Relaxed point defects in TmHfN2 (P4/mmm)

Each is one defect in a periodic cell, named by the atoms that it adds and removes. Nearby atoms may have rearranged, and its site needn't be the most stable one. Unless it was free, the lattice is the bulk crystal's, which may come from another functional.

One N vacancy (Hf16N31Tm16), relaxed in r2SCAN:
63
Lattice="-6.5625 -6.5625 0 0 6.5625 9.2522 -13.1251 13.1251 18.5044" pbc="T T T"
Hf -4.919 -1.644 2.313
Tm -6.563 -3.285 4.614
N -8.2 -1.638 4.627
N -4.925 -1.638 4.627
Tm -6.563 0 4.639
Tm -3.277 0 4.614
N -4.925 1.638 4.627
N -1.646 1.646 4.63
Tm -3.281 3.281 4.65
N -9.844 0 6.939
N -6.563 3.281 6.939
N -3.281 3.281 6.939
N -6.563 0 6.975
Hf -8.192 1.629 6.958
Hf -4.933 1.629 6.958
Hf -1.629 4.933 6.958
N -8.209 1.646 9.248
N -4.916 1.646 9.248
Tm -3.281 3.281 9.229
N -1.646 4.917 9.248
Tm -6.563 3.277 9.264
N -4.925 4.925 9.251
Tm -3.277 6.563 9.264
Hf -11.481 1.644 11.565
Hf -8.275 1.713 11.565
N -13.125 3.239 11.565
N -9.844 3.281 11.565
N -6.563 3.324 11.565
Hf -11.412 4.85 11.565
Hf -8.206 4.919 11.565
N -9.802 6.563 11.565
N -6.563 6.563 11.565
N -3.324 6.563 11.565
Tm -13.125 3.285 13.866
N -14.771 4.917 13.882
N -11.479 4.917 13.882
Tm -9.848 6.563 13.866
N -11.479 8.209 13.882
N -8.2 8.2 13.879
Tm -9.844 9.844 13.902
Hf -14.754 4.933 16.172
Hf -11.496 4.933 16.172
N -16.406 6.563 16.191
N -13.125 6.563 16.155
Hf -11.496 8.192 16.172
N -13.125 9.844 16.191
N -9.844 9.844 16.191
Hf -11.496 11.496 16.211
Tm -13.125 6.563 18.491
N -14.763 8.2 18.503
N -11.487 8.2 18.503
Tm -13.125 9.848 18.516
Tm -9.844 9.844 18.481
N -11.479 11.479 18.5
N -8.2 11.487 18.503
Tm -9.848 13.125 18.516
Tm -13.125 13.125 18.551
Hf -14.769 8.206 20.817
Hf -17.975 8.275 20.817
N -16.406 9.844 20.817
Hf -14.838 11.412 20.817
Tm -13.125 13.125 23.084
Hf -14.754 14.754 25.424
